Relaxed structures from a DFT study of an O vacancy near the interface of nitrided SiO2 on Si(001)

They can include metastable forms and reference structures, such as a clean host or a free molecule. Learned potentials proposed many of the starting structures, and made any amorphous part.

A reaction's end (H7N9O78Si169), relaxed in r2SCAN:
263
Lattice="12.1738 0 0 0 12.1738 0 0.1774 0.0424 29.7856" pbc="T T T"
O 0.747 5.759 0.124
O 4.866 9.845 0.163
O 7.219 2.594 0.301
Si 10.708 11.71 0.329
Si 1.619 0.282 0.366
Si 4.033 5.376 0.549
Si 8.771 3.04 0.554
O 1.29 3.4 0.633
Si 10.777 7.883 0.589
Si 6.367 10.357 0.599
Si 5.787 1.913 0.665
Si 8.499 6.992 0.725
Si 3.419 9.275 0.716
Si 0.077 6.335 1.55
Si 9.793 1.249 1.73
Si 1.411 2.203 1.745
Si 10.945 9.871 1.814
Si 4.854 3.66 1.903
Si 8.614 4.959 1.881
Si 3.756 7.286 1.87
Si 7.349 8.637 1.899
Si 6.107 0.03 1.994
Si 2.42 10.93 1.965
Si 11.64 1.838 3.098
Si 10.558 5.44 3.088
Si 1.837 6.752 3.119
Si 8.024 0.612 3.216
Si 3.076 2.966 3.25
Si 6.737 4.322 3.196
Si 5.555 7.915 3.24
Si 9.162 9.283 3.246
Si 0.596 10.3 3.248
Si 4.242 11.638 3.295
Si 9.849 7.325 4.446
Si 0.029 0.024 4.531
Si 7.371 2.472 4.533
Si 11.048 3.647 4.52
Si 2.423 4.88 4.485
Si 6.141 6.103 4.601
Si 1.245 8.5 4.587
Si 4.892 9.756 4.569
Si 3.694 1.241 4.687
Si 8.57 11.024 4.662
Si 9.198 3.079 5.89
Si 0.653 4.276 5.912
Si 4.26 5.486 5.883
Si 8.017 6.722 5.871
Si 11.593 7.915 5.921
Si 3.078 9.131 5.929
Si 6.713 10.378 5.943
Si 1.828 0.619 5.955
Si 5.563 1.86 5.952
Si 10.421 11.612 5.962
Si 6.126 0.022 7.31
Si 9.792 1.268 7.288
Si 1.247 2.467 7.294
Si 4.9 3.689 7.283
Si 8.589 4.907 7.264
Si 12.206 6.096 7.281
Si 3.677 7.298 7.281
Si 7.361 8.532 7.259
Si 11.006 9.75 7.288
Si 2.456 10.953 7.288
Si 7.97 0.63 8.64
Si 6.738 4.313 8.624
Si 5.522 7.913 8.62
Si 9.169 9.15 8.641
Si 4.281 11.582 8.642
Si 11.603 1.87 8.66
Si 3.071 3.072 8.654
Si 10.394 5.511 8.654
Si 1.852 6.706 8.655
Si 0.651 10.336 8.664
Si 3.66 1.232 9.993
Si 7.351 2.469 9.966
Si 11.01 3.701 10.016
Si 2.475 4.902 10.04
Si 6.131 6.12 10.024
Si 9.77 7.332 10.023
Si 1.237 8.511 10.043
Si 4.879 9.735 9.984
Si 8.561 10.971 10.002
Si 12.213 12.187 9.983
Si 5.508 1.856 11.295
Si 9.173 3.09 11.335
Si 6.707 10.348 11.324
Si 10.403 11.574 11.345
Si 1.844 0.608 11.37
Si 0.646 4.295 11.407
Si 4.304 5.539 11.406
Si 7.955 6.716 11.399
Si 11.575 7.933 11.418
Si 3.063 9.129 11.394
Si 9.812 1.258 12.643
Si 6.056 12.185 12.629
Si 1.28 2.443 12.727
Si 4.96 3.672 12.681
Si 7.316 8.555 12.731
Si 8.566 4.87 12.754
Si 12.167 6.104 12.791
Si 3.684 7.356 12.825
Si 10.975 9.783 12.771
Si 2.397 10.942 12.752
Si 7.924 0.652 13.865
Si 3.165 3.047 14.021
Si 4.246 11.562 14.033
Si 11.618 1.829 14.067
Si 6.75 4.237 14.111
Si 9.12 9.201 14.094
Si 10.351 5.449 14.18
Si 1.802 6.736 14.152
Si 5.552 7.967 14.18
Si 0.59 10.36 14.207
Si 8.485 11.128 15.328
Si 3.731 1.222 15.392
Si 7.377 2.349 15.37
Si 2.497 4.836 15.361
Si 9.676 7.34 15.423
Si 12.157 0.054 15.548
Si 11.008 3.584 15.527
Si 6.144 6.034 15.485
Si 4.945 9.873 15.521
Si 1.156 8.521 15.61
Si 5.731 1.26 16.639
Si 9.328 2.405 16.689
Si 0.866 3.878 16.726
Si 4.155 5.806 16.708
Si 6.579 11.187 16.732
Si 10.077 12.171 16.706
Si 1.84 0.919 16.756
Si 7.8 7.037 16.801
Si 3.189 8.885 16.783
Si 11.329 8.09 16.872
H 10.796 9.478 16.924
O 3.713 7.352 17.017
O 6.871 8.397 17.191
O 1.371 2.411 17.294
H 5.558 1.828 18.003
O 0.769 4.915 17.981
O 2.309 12.159 18.025
O 8.956 3.196 18.121
O 4.233 5.153 18.207
N 9.918 11.3 18.237
N 3.117 9.521 18.417
O 0.439 10.439 18.405
N 7.089 10.755 18.416
Si 6.679 9.077 18.694
Si 1.99 10.775 18.819
Si 8.304 6.707 19.077
Si 8.428 11.602 19.115
Si 11.121 7.493 19.219
Si 11.192 10.576 19.19
O 8.199 1.046 19.298
Si 8.363 2.651 19.532
Si 0.851 5.316 19.542
O 7.136 5.68 19.489
Si 4.356 8.854 19.508
O 7.787 8.218 19.579
Si 3.886 5.663 19.715
N 9.882 6.246 19.689
O 0.38 6.865 19.692
O 4.061 7.275 19.857
O 6.879 3.178 19.979
N 10.906 9.034 20.034
O 2.367 5.206 20.095
O 11.887 4.426 20.288
O 2.009 10.989 20.419
O 11.324 11.711 20.364
Si 6.532 4.654 20.569
O 8.745 11.113 20.633
Si 10.346 4.823 20.697
O 4.938 4.89 20.685
N 9.401 3.298 20.788
O 4.209 9.718 20.896
Si 10.08 11.668 21.41
Si 3.013 10.56 21.612
Si 10.765 9.028 21.78
O 7.344 4.989 21.936
O 9.812 0.892 22.074
Si 9.324 2.402 22.307
O 10.47 5.339 22.253
O 9.49 8.17 22.268
O 3.509 11.937 22.297
O 10.505 10.505 22.423
O 12.111 8.515 22.525
O 2.288 9.644 22.729
O 7.867 2.25 23.046
O 5.879 0.502 23.085
H 4.603 8.383 23.131
O 10.417 2.994 23.325
H 5.306 8.548 23.294
Si 7.076 5.634 23.394
Si 11.007 4.481 23.526
O 5.48 5.532 23.492
Si 4.339 0.31 23.557
O 0.444 4.45 23.586
O 7.489 7.192 23.55
Si 1.019 9.117 23.573
Si 8.791 8.151 23.738
Si 7.016 1.227 23.992
O 2.927 5.228 23.99
O 3.878 1.762 24.149
O 8.419 9.638 24.299
O 7.82 4.757 24.536
O 0.447 10.307 24.504
O 7.961 0.073 24.567
Si 4.392 5.423 24.648
O 1.431 7.914 24.573
Si 1.596 4.635 24.695
H 9.704 7.527 24.687
O 4.192 11.387 24.741
O 10.401 5.011 24.923
Si 8.774 10.988 25.141
O 10.332 11.431 25.054
O 6.205 1.944 25.243
Si 4.645 2.447 25.436
O 1.888 3.285 25.531
O 4.679 4.068 25.492
O 4.516 6.771 25.533
Si 8.998 4.62 25.645
Si 11.716 10.906 25.694
O 1.135 5.65 25.841
Si 0.912 7.22 25.941
O 5.385 9.382 25.917
Si 4.38 10.646 26.148
O 11.514 7.396 26.232
O 9.065 3.121 26.253
Si 5.274 7.851 26.479
O 0.383 12.041 26.475
O 2.994 9.999 26.707
O 8.405 10.756 26.697
O 6.754 7.34 26.795
O 11.309 9.848 26.841
N 3.777 2.034 26.89
O 8.735 5.637 26.852
Si 2.293 2.924 27.061
O 1.708 7.78 27.217
O 9.233 8.187 27.239
Si 10.834 8.391 27.302
O 4.865 11.742 27.256
O 10.802 1.459 27.463
Si 8.166 6.999 27.479
Si 9.405 2.245 27.583
Si 12.254 0.827 27.748
O 1.154 2.014 27.721
Si 2.874 8.737 27.729
H 7.274 1.33 27.815
O 4.304 7.954 27.778
N 8.241 1.032 27.861
Si 4.215 0.843 28.046
O 2.34 4.235 28.04
Si 8.459 11.531 28.117
O 9.552 3.293 28.831
O 11.356 8.116 28.794
O 9.88 11.302 28.89
O 2.952 0.411 28.969
O 5.35 1.483 29.006
O 7.306 10.831 29.013
O 7.95 6.79 29.052
H 5.122 5.616 29.177
O 2.558 9.19 29.235
N 0.22 0.096 29.336
Si 2.092 4.69 29.595

A reaction's end (H7N9O78Si169), relaxed in r2SCAN:
263
Lattice="12.1738 0 0 0 12.1738 0 0.1774 0.0424 29.7856" pbc="T T T"
O 0.745 5.77 0.155
O 4.85 9.837 0.174
O 7.216 2.569 0.32
Si 10.674 11.736 0.34
Si 1.603 0.287 0.369
Si 8.759 3.047 0.554
O 1.285 3.404 0.647
Si 4.033 5.376 0.555
Si 10.755 7.851 0.595
Si 6.339 10.365 0.631
Si 5.777 1.907 0.678
Si 8.473 6.979 0.729
Si 3.401 9.271 0.718
Si 0.07 6.334 1.581
Si 9.797 1.269 1.745
Si 1.414 2.204 1.754
Si 10.939 9.866 1.782
Si 4.86 3.663 1.909
Si 8.613 4.956 1.892
Si 3.751 7.285 1.873
Si 7.344 8.637 1.9
Si 6.096 0.035 2.02
Si 2.414 10.933 1.964
Si 11.651 1.839 3.11
Si 10.561 5.427 3.099
Si 1.843 6.751 3.133
Si 8.032 0.613 3.219
Si 6.744 4.316 3.204
Si 5.556 7.912 3.24
Si 9.172 9.273 3.234
Si 0.589 10.295 3.234
Si 3.085 2.966 3.254
Si 4.234 11.635 3.308
Si 9.868 7.322 4.445
Si 0.045 0.018 4.528
Si 7.391 2.469 4.537
Si 11.068 3.643 4.532
Si 2.441 4.879 4.49
Si 6.159 6.104 4.599
Si 1.262 8.509 4.585
Si 4.907 9.755 4.569
Si 3.709 1.243 4.693
Si 8.594 11.019 4.652
Si 5.591 1.851 5.948
Si 9.221 3.072 5.895
Si 0.677 4.274 5.917
Si 4.286 5.482 5.881
Si 8.04 6.718 5.867
Si 11.616 7.914 5.918
Si 3.1 9.132 5.928
Si 6.74 10.372 5.934
Si 1.848 0.614 5.954
Si 10.443 11.605 5.958
Si 6.164 0.015 7.304
Si 9.825 1.261 7.286
Si 1.282 2.465 7.293
Si 4.943 3.684 7.27
Si 8.622 4.905 7.261
Si 0.069 6.101 7.278
Si 3.715 7.299 7.273
Si 7.398 8.531 7.253
Si 11.042 9.749 7.285
Si 2.496 10.956 7.288
Si 8.008 0.619 8.635
Si 3.126 3.059 8.635
Si 6.776 4.308 8.619
Si 10.432 5.513 8.644
Si 1.899 6.702 8.644
Si 5.563 7.91 8.614
Si 9.209 9.145 8.635
Si 4.328 11.575 8.643
Si 11.642 1.865 8.655
Si 0.696 10.333 8.655
Si 3.719 1.23 9.99
Si 7.395 2.461 9.954
Si 11.062 3.705 9.999
Si 2.555 4.893 10.007
Si 6.184 6.121 10.017
Si 9.82 7.331 10.018
Si 1.298 8.511 10.029
Si 4.936 9.731 9.986
Si 8.611 10.964 9.997
Si 0.094 12.184 9.976
Si 5.563 1.855 11.3
Si 9.221 3.09 11.306
Si 6.769 10.341 11.33
Si 10.462 11.562 11.331
Si 1.905 0.598 11.361
Si 0.739 4.274 11.353
Si 4.365 5.543 11.401
Si 8.006 6.718 11.396
Si 11.643 7.922 11.394
Si 3.122 9.122 11.39
Si 9.877 1.262 12.604
Si 6.121 12.18 12.629
Si 1.35 2.44 12.706
Si 5.035 3.687 12.681
Si 8.629 4.866 12.733
Si 0.132 6.082 12.72
Si 7.387 8.554 12.747
Si 2.46 10.935 12.746
Si 3.755 7.36 12.829
Si 11.048 9.767 12.751
Si 8.002 0.668 13.837
Si 11.684 1.803 14.03
Si 3.229 3.065 14.003
Si 4.307 11.554 14.034
Si 6.815 4.281 14.125
Si 10.521 5.353 14.051
Si 9.221 9.162 14.087
Si 1.881 6.743 14.156
Si 5.608 7.994 14.201
Si 0.659 10.34 14.2
Si 7.448 2.368 15.346
Si 9.957 7.221 15.27
Si 8.567 11.127 15.275
Si 3.789 1.234 15.357
Si 2.577 4.847 15.365
Si 12.212 0.039 15.514
Si 11.092 3.548 15.489
Si 6.23 6.098 15.52
Si 1.252 8.531 15.634
Si 4.979 9.886 15.569
Si 5.782 1.302 16.607
Si 8.142 6.933 16.625
Si 1.894 0.915 16.7
Si 9.396 2.4 16.67
Si 0.93 3.866 16.704
Si 4.222 5.827 16.733
Si 6.644 11.25 16.654
Si 10.139 12.16 16.684
O 7.903 8.599 16.796
Si 11.432 8.051 16.868
Si 3.245 8.899 16.895
H 10.819 9.407 16.897
O 3.739 7.353 17.07
O 1.435 2.398 17.27
O 2.365 12.119 17.938
H 5.611 1.848 17.979
O 0.762 4.88 17.97
H 5.839 8.496 17.976
O 9.03 3.187 18.11
O 4.25 5.134 18.215
Si 7.186 9.031 18.204
N 9.973 11.302 18.224
N 7.188 10.75 18.304
O 0.442 10.447 18.404
N 3.074 9.504 18.551
Si 1.978 10.82 18.825
Si 8.404 6.617 18.959
Si 8.475 11.61 19.072
Si 11.184 7.445 19.225
Si 11.207 10.556 19.204
O 8.209 1.042 19.259
O 7.17 5.696 19.43
O 7.997 8.186 19.353
Si 8.394 2.644 19.505
Si 0.858 5.227 19.544
Si 3.85 5.575 19.729
N 9.943 6.182 19.658
O 0.427 6.79 19.725
H 5.439 9.12 19.823
O 6.914 3.195 19.925
O 3.855 7.181 19.931
Si 4.022 8.793 19.861
N 10.934 8.994 20.037
O 2.364 5.018 20.09
O 11.897 4.34 20.29
O 1.946 11.205 20.389
O 11.323 11.68 20.391
Si 6.566 4.671 20.517
O 8.75 11.108 20.594
Si 10.368 4.775 20.688
O 4.971 4.87 20.665
N 9.407 3.265 20.788
O 3.624 9.477 21.276
Si 10.065 11.646 21.417
Si 2.69 10.709 21.731
Si 10.666 8.98 21.772
O 7.35 5.022 21.897
O 9.793 0.866 22.093
O 10.47 5.324 22.232
O 9.328 8.195 22.217
Si 9.311 2.382 22.312
O 3.411 12.027 22.317
O 10.461 10.468 22.425
O 11.94 8.395 22.595
O 1.755 10.091 22.863
O 7.85 2.242 23.045
O 5.792 0.589 23.055
O 10.391 2.991 23.333
O 5.433 5.473 23.445
Si 7.027 5.634 23.36
Si 10.98 4.481 23.525
Si 4.268 0.38 23.564
O 0.414 4.448 23.6
O 7.373 7.207 23.553
Si 8.682 8.162 23.717
Si 0.759 9.125 23.652
Si 6.948 1.255 23.982
O 2.881 5.257 24.002
O 3.816 1.823 24.18
O 8.342 9.64 24.321
O 7.786 4.764 24.498
O 1.433 7.942 24.531
O 7.811 0.048 24.572
Si 4.36 5.446 24.624
H 9.623 7.519 24.627
Si 1.552 4.672 24.715
O 12.25 10.094 24.719
O 4.156 11.435 24.733
O 10.359 5.034 24.908
O 6.163 1.997 25.235
Si 8.631 10.989 25.188
O 10.171 11.496 25.19
O 4.52 6.829 25.445
Si 4.607 2.499 25.455
O 4.638 4.122 25.52
O 1.852 3.333 25.562
Si 8.954 4.629 25.619
O 1.059 5.705 25.835
Si 0.879 7.284 25.911
O 5.353 9.418 25.884
Si 11.513 10.909 25.861
Si 4.356 10.687 26.136
O 9.038 3.132 26.228
O 11.484 7.544 26.167
Si 5.245 7.885 26.44
O 0.295 12.034 26.511
O 2.974 10.046 26.711
O 8.244 10.742 26.738
O 8.664 5.629 26.833
O 6.707 7.359 26.807
N 3.756 2.074 26.912
Si 2.267 2.953 27.081
O 11.123 9.93 27.081
O 1.667 7.836 27.193
O 4.853 11.781 27.242
O 9.179 8.162 27.255
Si 10.771 8.39 27.342
O 10.782 1.511 27.496
Si 8.109 6.982 27.488
H 7.242 1.347 27.621
Si 9.369 2.272 27.57
O 1.141 2.018 27.724
O 4.263 7.965 27.73
Si 2.848 8.77 27.714
Si 12.221 0.853 27.773
N 8.195 1.059 27.802
Si 4.191 0.864 28.052
O 2.304 4.263 28.057
Si 8.385 11.568 28.13
O 9.5 3.32 28.82
O 11.324 7.968 28.787
O 9.801 11.389 28.921
O 2.926 0.409 28.962
O 5.318 1.491 29.027
O 7.915 6.753 29.063
O 7.252 10.887 29.056
H 5.111 5.62 29.175
O 2.546 9.191 29.231
N 0.192 0.116 29.354
Si 2.084 4.701 29.619

A reaction's end (H5N9O78Si169), relaxed in r2SCAN:
261
Lattice="12.1738 0 0 0 12.1738 0 0.1774 0.0424 29.7856" pbc="T T T"
O 0.747 5.764 0.123
O 4.87 9.847 0.16
O 7.219 2.597 0.299
Si 10.708 11.718 0.326
Si 1.619 0.289 0.361
Si 4.033 5.38 0.548
Si 8.771 3.045 0.551
O 1.29 3.406 0.633
Si 10.775 7.887 0.587
Si 6.37 10.362 0.599
Si 5.787 1.917 0.662
Si 8.495 6.997 0.719
Si 3.422 9.278 0.713
Si 0.077 6.34 1.55
Si 9.793 1.254 1.729
Si 1.413 2.208 1.743
Si 10.946 9.876 1.811
Si 4.855 3.664 1.901
Si 8.614 4.965 1.878
Si 3.758 7.29 1.87
Si 7.352 8.642 1.9
Si 6.108 0.035 1.993
Si 2.422 10.934 1.96
Si 11.642 1.841 3.097
Si 10.559 5.444 3.086
Si 1.839 6.755 3.119
Si 8.026 0.616 3.215
Si 3.078 2.97 3.249
Si 6.739 4.326 3.194
Si 5.557 7.918 3.24
Si 9.165 9.287 3.245
Si 0.598 10.303 3.245
Si 4.243 11.641 3.294
Si 9.852 7.328 4.446
Si 0.032 0.027 4.53
Si 7.374 2.476 4.532
Si 11.05 3.65 4.518
Si 2.426 4.883 4.484
Si 6.144 6.106 4.6
Si 1.248 8.504 4.586
Si 4.894 9.759 4.568
Si 3.697 1.244 4.686
Si 8.573 11.028 4.661
Si 9.202 3.082 5.89
Si 0.656 4.278 5.912
Si 4.264 5.489 5.883
Si 8.021 6.724 5.871
Si 11.596 7.918 5.921
Si 3.081 9.133 5.929
Si 6.716 10.381 5.943
Si 1.831 0.621 5.954
Si 5.566 1.863 5.951
Si 10.424 11.614 5.961
Si 6.131 0.025 7.311
Si 9.796 1.27 7.288
Si 1.251 2.47 7.294
Si 4.904 3.691 7.283
Si 8.593 4.909 7.265
Si 12.21 6.099 7.281
Si 3.681 7.3 7.281
Si 7.365 8.534 7.259
Si 11.01 9.752 7.288
Si 2.46 10.956 7.288
Si 7.975 0.631 8.641
Si 6.742 4.314 8.625
Si 5.526 7.914 8.621
Si 9.173 9.151 8.641
Si 4.285 11.583 8.642
Si 11.608 1.872 8.661
Si 3.076 3.074 8.655
Si 10.398 5.513 8.654
Si 1.857 6.707 8.656
Si 0.656 10.338 8.664
Si 12.218 0.014 9.984
Si 3.666 1.233 9.994
Si 7.356 2.471 9.968
Si 11.015 3.702 10.017
Si 2.48 4.903 10.041
Si 6.136 6.121 10.025
Si 9.775 7.333 10.024
Si 1.242 8.513 10.044
Si 4.883 9.736 9.985
Si 8.566 10.973 10.003
Si 5.514 1.856 11.297
Si 9.179 3.091 11.336
Si 6.712 10.349 11.325
Si 10.409 11.574 11.346
Si 1.85 0.608 11.371
Si 0.652 4.296 11.409
Si 4.309 5.539 11.408
Si 7.96 6.716 11.4
Si 11.58 7.934 11.419
Si 3.069 9.129 11.395
Si 9.819 1.258 12.644
Si 6.061 12.184 12.631
Si 1.286 2.442 12.728
Si 4.966 3.672 12.683
Si 7.322 8.555 12.732
Si 8.572 4.871 12.756
Si 12.172 6.105 12.793
Si 3.689 7.356 12.826
Si 10.982 9.783 12.774
Si 2.402 10.942 12.754
Si 7.93 0.651 13.867
Si 3.171 3.045 14.023
Si 4.251 11.561 14.036
Si 11.624 1.828 14.069
Si 6.756 4.236 14.112
Si 9.126 9.201 14.095
Si 10.357 5.449 14.182
Si 1.808 6.737 14.155
Si 5.557 7.967 14.182
Si 0.597 10.358 14.211
Si 8.492 11.127 15.33
Si 3.736 1.22 15.397
Si 7.383 2.347 15.372
Si 2.501 4.834 15.362
Si 9.682 7.341 15.426
Si 11.015 3.583 15.528
Si 6.149 6.033 15.486
Si 4.951 9.872 15.524
Si 12.165 0.053 15.552
Si 1.165 8.521 15.617
Si 5.738 1.258 16.642
Si 9.335 2.402 16.69
Si 0.872 3.875 16.729
Si 4.159 5.803 16.708
Si 6.586 11.185 16.735
Si 10.084 12.168 16.709
Si 1.846 0.915 16.764
Si 7.805 7.036 16.802
Si 3.199 8.884 16.792
Si 11.335 8.09 16.876
H 10.804 9.479 16.926
O 3.719 7.349 17.019
O 6.873 8.395 17.196
O 1.376 2.408 17.299
H 5.565 1.827 18.006
O 0.772 4.912 17.982
O 2.314 12.155 18.034
O 8.963 3.194 18.122
O 4.234 5.145 18.205
N 9.926 11.296 18.24
N 3.13 9.518 18.429
O 0.447 10.434 18.416
N 7.096 10.752 18.419
Si 6.685 9.074 18.699
Si 2 10.769 18.828
Si 8.309 6.704 19.077
Si 8.435 11.599 19.116
Si 11.124 7.492 19.223
Si 11.198 10.573 19.197
O 8.207 1.043 19.298
Si 8.369 2.648 19.532
Si 0.855 5.313 19.543
O 7.14 5.674 19.482
Si 4.366 8.846 19.522
O 7.793 8.214 19.582
Si 3.89 5.654 19.713
N 9.886 6.244 19.689
O 0.384 6.863 19.694
O 4.071 7.265 19.857
O 6.886 3.173 19.979
N 10.909 9.032 20.041
O 2.371 5.201 20.095
O 11.89 4.424 20.29
O 2.023 10.974 20.429
O 11.329 11.71 20.369
Si 6.537 4.649 20.565
O 8.751 11.11 20.635
Si 10.349 4.821 20.697
O 4.942 4.879 20.681
N 9.405 3.296 20.789
O 4.221 9.69 20.926
Si 10.083 11.667 21.414
Si 3.026 10.551 21.625
Si 10.77 9.028 21.787
O 7.347 4.992 21.931
O 9.809 0.891 22.077
Si 9.326 2.403 22.308
O 10.469 5.339 22.252
O 9.499 8.167 22.282
O 3.521 11.94 22.29
O 10.508 10.505 22.428
O 12.124 8.523 22.524
O 2.304 9.65 22.753
O 7.869 2.26 23.049
O 5.882 0.512 23.087
O 10.419 2.995 23.327
Si 7.065 5.65 23.381
Si 11.003 4.483 23.527
O 5.468 5.536 23.469
O 7.457 7.216 23.523
Si 4.34 0.324 23.551
O 0.439 4.454 23.588
Si 1.026 9.121 23.581
Si 8.769 8.157 23.736
Si 7.017 1.238 23.995
O 2.918 5.237 23.987
O 3.88 1.779 24.14
O 8.415 9.649 24.294
O 7.81 4.786 24.534
O 0.446 10.309 24.509
O 7.961 0.085 24.573
Si 4.387 5.433 24.633
O 1.43 7.914 24.578
Si 1.591 4.641 24.697
H 9.653 7.515 24.702
O 4.179 11.407 24.739
O 10.394 5.017 24.921
Si 8.772 10.996 25.141
O 10.33 11.436 25.055
O 6.204 1.958 25.242
Si 4.644 2.461 25.431
O 1.888 3.291 25.53
O 4.677 4.084 25.485
O 4.522 6.792 25.499
Si 8.989 4.634 25.642
Si 11.714 10.912 25.696
O 1.127 5.652 25.845
Si 0.908 7.222 25.945
O 5.375 9.393 25.885
Si 4.372 10.656 26.139
O 9.052 3.134 26.25
O 11.509 7.406 26.23
Si 5.275 7.866 26.456
O 0.381 12.05 26.473
O 2.989 10.005 26.701
O 8.403 10.761 26.696
O 6.756 7.359 26.779
O 11.309 9.857 26.846
N 3.778 2.043 26.886
O 8.732 5.65 26.852
Si 2.293 2.931 27.06
O 1.708 7.781 27.218
O 9.233 8.199 27.247
Si 10.833 8.399 27.305
O 4.863 11.747 27.251
O 10.801 1.474 27.456
Si 8.162 7.013 27.476
Si 9.401 2.256 27.577
Si 12.251 0.837 27.745
O 1.155 2.021 27.719
Si 2.876 8.741 27.722
H 7.273 1.335 27.803
O 4.308 7.962 27.758
N 8.24 1.039 27.855
Si 4.215 0.849 28.04
O 2.341 4.241 28.04
Si 8.459 11.539 28.114
O 9.55 3.301 28.828
O 11.36 8.121 28.794
O 9.88 11.312 28.886
O 2.952 0.418 28.964
O 5.351 1.486 29.002
O 7.937 6.803 29.049
O 7.308 10.838 29.013
H 5.121 5.621 29.175
O 2.566 9.191 29.229
N 0.219 0.105 29.333
Si 2.093 4.696 29.596
